Relaxed surfaces of PdTi5Mg6Br36 (P321)

Miller indices refer to the conventional cell with roughly a = 11.3 Å, c = 12.6 Å. A slab's termination, or an adsorbate's site, needn't be the most stable one. Unless it was free, the lattice is the bulk crystal's, which may come from another functional.

A (0001) slab (36 Br, 6 Mg, 1 Pd and 5 Ti atoms), relaxed in r2SCAN with the first 18 atoms held:
48
Lattice="11.4215 0 0 -5.7108 9.8913 0 0 0 24.0018" pbc="T T F"
Br 1.781 0.982 10.285
Br 9.681 1.051 10.285
Br 5.568 1.264 10.312
Br 7.543 4.191 10.312
Br 4.021 4.437 10.312
Br -0.071 4.552 10.331
Br 1.805 7.554 10.331
Br -1.733 7.677 10.331
Br 5.671 7.858 10.285
Br 7.712 2.035 13.67
Br 3.618 2.195 13.67
Br 0.087 2.354 13.688
Br 1.982 5.341 13.693
Br -2.076 5.504 13.693
Br 5.803 5.661 13.67
Br -3.715 8.639 13.688
Br 3.628 8.79 13.688
Br 0.094 8.938 13.693
Br 3.98 2.212 7.348
Br 7.516 2.341 7.348
Br 5.636 5.339 7.348
Br -0.041 2.032 7.401
Br -1.684 5.449 7.366
Br 1.834 5.708 7.366
Br -0.15 8.626 7.366
Br 3.971 8.84 7.401
Br -3.93 8.911 7.401
Pd 0 0 8.842
Mg 3.77 0.002 8.837
Ti 5.711 3.297 8.8
Mg 9.535 3.264 8.837
Mg 3.827 6.625 8.837
Ti 0 6.594 8.886
Mg 3.811 0.002 15.166
Ti 1.899 3.295 15.158
Mg 9.515 3.299 15.166
Ti -3.806 6.599 15.158
Mg 3.807 6.59 15.166
Ti 1.908 9.888 15.158
Br 5.804 0.95 16.63
Br 9.335 1.102 16.638
Br 1.997 1.256 16.638
Br 0.09 4.234 16.645
Br 3.632 4.39 16.63
Br 7.696 4.551 16.63
Br 5.8 7.533 16.638
Br -2.089 7.696 16.645
Br 1.999 7.853 16.645

A (10-12) slab (72 Br, 12 Mg, 2 Pd and 10 Ti atoms), relaxed in r2SCAN:
96
Lattice="11.4215 0 0 0 23.4766 0 0 0 28.2883" pbc="T T F"
Br 2.166 13.605 6.913
Br 11.226 2.006 7.065
Br 0.471 10.915 8.55
Br 1.447 22.737 8.663
Br 3.96 11.279 8.914
Br 9.39 23.101 8.985
Br 7.871 11.258 9.205
Ti 2.148 13.003 9.186
Ti 11.18 1.332 9.317
Br 5.517 23.137 9.358
Br 11.339 14.28 9.728
Br 1.991 2.588 9.944
Mg 10.192 12.052 9.899
Mg 3.142 0.36 10.041
Br 3.473 14.762 10.021
Br 9.844 3.079 10.165
Br 5.844 8.662 10.704
Br 2.088 8.282 10.827
Br 9.351 8.487 10.833
Br 7.457 20.475 10.8
Br 11.167 20.075 10.89
Br 3.958 20.357 10.878
Mg 3.76 10.294 11.358
Mg 9.502 22.079 11.452
Ti 7.598 10.185 11.555
Pd 5.689 22.009 11.609
Br 1.904 12.043 11.693
Br 11.379 0.331 11.827
Br 5.846 11.816 12.216
Br 7.468 0.122 12.323
Br 9.417 11.853 12.286
Br 3.918 0.105 12.431
Br 0.177 5.817 12.478
Br 1.769 17.648 12.451
Br 3.728 5.72 12.613
Br 9.667 17.421 12.625
Br 7.778 5.528 12.725
Br 5.57 17.287 12.694
Ti 1.971 7.444 13.186
Mg 9.586 7.374 13.235
Mg 3.771 19.167 13.253
Ti 11.353 19.222 13.261
Br 3.631 9.232 13.816
Br 7.694 9.228 13.847
Br 5.708 20.929 13.837
Br 0.13 9.005 13.911
Br 9.676 20.943 13.91
Br 1.767 20.773 13.981
Br 7.478 14.788 14.307
Br 1.983 2.857 14.441
Br 5.84 3.08 14.377
Br 3.965 14.618 14.378
Br 9.342 2.853 14.472
Br 11.419 14.632 14.452
Ti 5.642 16.339 15.027
Mg 9.482 16.395 15.035
Ti 7.682 4.641 15.103
Mg 3.876 4.711 15.053
Br 2.068 6.557 15.564
Br 11.281 18.274 15.594
Br 9.438 6.365 15.676
Br 3.956 18.14 15.663
Br 5.888 6.268 15.81
Br 7.479 17.914 15.837
Br 9.629 11.98 15.857
Br 3.706 0.232 16.002
Br 1.757 11.963 15.965
Br 0.136 0.269 16.072
Br 5.669 11.754 16.461
Br 7.615 0.042 16.595
Ti 1.887 1.899 16.734
Pd 11.399 13.553 16.68
Mg 3.791 13.482 16.836
Mg 9.471 1.791 16.93
Br 9.668 15.205 17.41
Br 5.456 15.486 17.398
Br 3.64 3.598 17.456
Br 7.799 3.803 17.461
Br 1.746 15.086 17.488
Br 0.133 3.423 17.585
Br 4.134 9.006 18.123
Mg 8.853 11.725 18.247
Br 7.702 9.497 18.344
Br 9.184 20.799 18.267
Mg 4.481 0.033 18.39
Br 5.629 21.282 18.561
Br 11.228 12.425 18.931
Ti 5.47 10.753 18.971
Br 2.16 0.827 19.083
Ti 7.858 22.558 19.103
Br 3.679 12.461 19.304
Br 9.67 0.806 19.374
Br 7.158 12.824 19.626
Br 6.182 1.17 19.738
Br 5.515 10.079 21.224
Br 7.877 21.956 21.375

A (01-12) slab (72 Br, 12 Mg, 2 Pd and 10 Ti atoms), relaxed in r2SCAN with the first 60 atoms held:
96
Lattice="11.4215 0 0 0 23.4766 0 0 0 27.2848" pbc="T T F"
Br 7.712 22.591 10.819
Br 5.671 10.826 10.857
Br 9.688 11.003 10.916
Br 3.618 22.726 10.905
Br 9.688 5.667 11.043
Pd 5.711 8.335 10.979
Mg 9.481 8.335 10.979
Br 1.805 11.107 10.982
Mg 3.812 20.073 10.979
Ti 7.62 20.073 10.979
Br 0.087 22.85 11.006
Br 5.671 5.844 11.102
Br 3.618 17.421 11.054
Br 7.712 17.555 11.14
Br 1.982 1.888 12.618
Br 11.35 13.637 12.599
Br 9.345 2.025 12.706
Br 7.491 8.385 12.726
Ti 0 11.136 12.719
Mg 3.826 11.086 12.738
Br 4.021 13.723 12.676
Br 5.805 20.086 12.73
Br 5.803 2.169 12.771
Br 3.97 8.443 12.762
Br 7.543 13.931 12.809
Br 9.339 20.209 12.813
Ti 1.901 22.847 12.752
Mg 9.516 22.855 12.757
Br 11.279 8.607 12.9
Br 1.995 20.336 12.895
Br 7.706 4.669 14.39
Br 5.568 16.398 14.385
Mg 3.805 2.15 14.528
Ti 7.612 2.157 14.533
Br 3.628 4.796 14.471
Br 1.832 11.074 14.476
Mg 9.536 13.918 14.547
Br 9.681 16.562 14.522
Br 0.092 22.836 14.514
Br 0.094 4.919 14.555
Br 9.732 11.281 14.609
Ti 5.711 13.869 14.565
Br 1.781 16.62 14.559
Br 3.634 22.98 14.579
Br 5.639 11.368 14.686
Br 7.693 23.117 14.667
Br 2.001 7.45 16.145
Br 9.329 7.584 16.231
Br 11.382 19.161 16.183
Br 3.978 19.338 16.242
Br 5.798 2.155 16.279
Ti 1.909 4.932 16.305
Mg 9.523 4.932 16.305
Br 7.515 13.898 16.303
Pd 0 16.67 16.305
Mg 3.77 16.67 16.305
Br 9.329 2.279 16.38
Br 3.978 14.002 16.369
Br 11.382 14.179 16.428
Br 2.001 2.414 16.466
Br 9.927 5.395 7.317
Br 3.409 17.139 7.316
Br 11.216 17.01 7.719
Br 2.12 5.362 7.758
Br 9.307 20.063 9.077
Ti 11.333 5.345 9.208
Br 11.419 7.996 9.177
Br 7.496 8.275 9.236
Br 4.006 8.386 9.151
Ti 1.985 17.079 9.191
Br 1.861 19.713 9.173
Br 5.81 20.039 9.23
Br 11.362 2.989 9.464
Br 2.007 14.726 9.482
Mg 9.876 17.713 9.71
Mg 3.455 6.029 9.774
Br 1.668 5.502 11.322
Br 0.217 17.228 11.293
Br 5.928 7.777 15.992
Br 7.379 19.503 15.963
Mg 9.166 18.976 17.511
Mg 4.165 7.292 17.575
Br 7.718 10.279 17.803
Br 5.651 22.016 17.821
Br 1.785 16.73 18.049
Br 0.1 4.966 18.055
Br 7.572 5.292 18.112
Ti 7.696 7.926 18.094
Br 9.717 16.619 18.134
Br 5.708 17.009 18.108
Ti 5.622 19.66 18.077
Br 3.596 4.941 18.208
Br 7.831 19.643 19.527
Br 5.505 7.995 19.566
Br 9.12 7.866 19.969
Br 4.216 19.61 19.968

A (10-10) slab (72 Br, 12 Mg, 2 Pd and 10 Ti atoms), relaxed in r2SCAN with the first 52 atoms held:
96
Lattice="11.4215 0 0 0 12.641 0 0 0 35.2738" pbc="T T F"
Pd 5.711 0 12.691
Mg 9.481 0 12.691
Ti 1.909 6.321 12.691
Mg 9.523 6.321 12.691
Br 0.094 4.852 13.645
Br 3.97 11.197 13.742
Br 7.491 11.197 13.674
Br 3.628 4.848 13.793
Br 7.706 4.848 13.944
Br 11.279 11.169 13.955
Br 5.671 1.444 14.724
Br 2.001 7.811 14.727
Br 9.688 1.491 14.905
Br 9.329 7.811 14.886
Br 1.805 1.491 15.029
Br 5.798 7.793 15.046
Ti 0 0.042 15.988
Mg 3.826 0 15.956
Mg 3.805 6.321 15.992
Ti 7.612 6.321 15.983
Br 5.803 4.83 16.922
Br 1.832 11.169 16.882
Br 9.345 4.852 17.079
Br 9.732 11.169 17.128
Br 1.982 4.852 17.241
Br 5.639 11.151 17.243
Br 11.35 1.491 18.031
Br 7.693 7.789 18.032
Br 4.021 1.472 18.145
Br 3.634 7.789 18.195
Br 7.543 1.472 18.392
Br 0.092 7.811 18.352
Mg 9.536 0 19.317
Ti 1.901 6.321 19.29
Mg 9.516 6.321 19.281
Ti 5.711 12.599 19.285
Br 0.087 4.848 20.228
Br 7.515 11.151 20.245
Br 3.618 4.83 20.387
Br 3.978 11.151 20.369
Br 7.712 4.83 20.547
Br 11.382 11.197 20.549
Br 5.568 1.472 21.319
Br 1.995 7.793 21.33
Br 9.681 1.444 21.532
Br 9.339 7.793 21.481
Br 1.781 1.444 21.6
Br 5.805 7.789 21.629
Pd 0 0 22.583
Mg 3.77 0 22.583
Mg 3.812 6.321 22.583
Ti 7.62 6.321 22.583
Br 7.867 4.588 7.353
Br 11.266 10.898 7.365
Br 9.786 1.366 8.204
Br 9.324 7.704 8.223
Br 5.721 7.377 8.343
Br 1.967 1.036 8.415
Ti 7.908 6.086 9.175
Ti 11.175 12.388 9.193
Mg 4.412 6.191 10.105
Mg 3.293 12.437 10.129
Br 6.099 4.466 10.428
Br 9.596 4.774 10.472
Br 2.174 4.97 10.537
Br 1.55 10.775 10.487
Br 9.48 11.077 10.456
Br 5.57 11.302 10.562
Br 11.345 1.282 11.384
Br 7.676 7.597 11.365
Br 7.501 1.424 11.716
Br 0.129 7.753 11.726
Br 3.969 1.56 11.781
Br 3.689 7.924 11.753
Br 9.399 4.717 23.52
Br 5.84 4.888 23.548
Br 9.68 11.081 23.493
Br 1.79 11.217 23.558
Br 1.965 5.044 23.909
Br 5.635 11.359 23.89
Br 11.281 1.339 24.712
Br 7.885 7.671 24.736
Br 3.769 1.564 24.818
Br 7.26 1.866 24.787
Br 3.885 7.867 24.801
Br 0.388 8.175 24.845
Mg 9.004 0.204 25.145
Mg 10.123 6.45 25.169
Ti 5.464 0.253 26.081
Ti 2.197 6.555 26.099
Br 0.01 5.264 26.931
Br 7.677 11.605 26.859
Br 3.613 4.937 27.051
Br 4.075 11.275 27.07
Br 5.556 1.744 27.908
Br 2.157 8.053 27.92
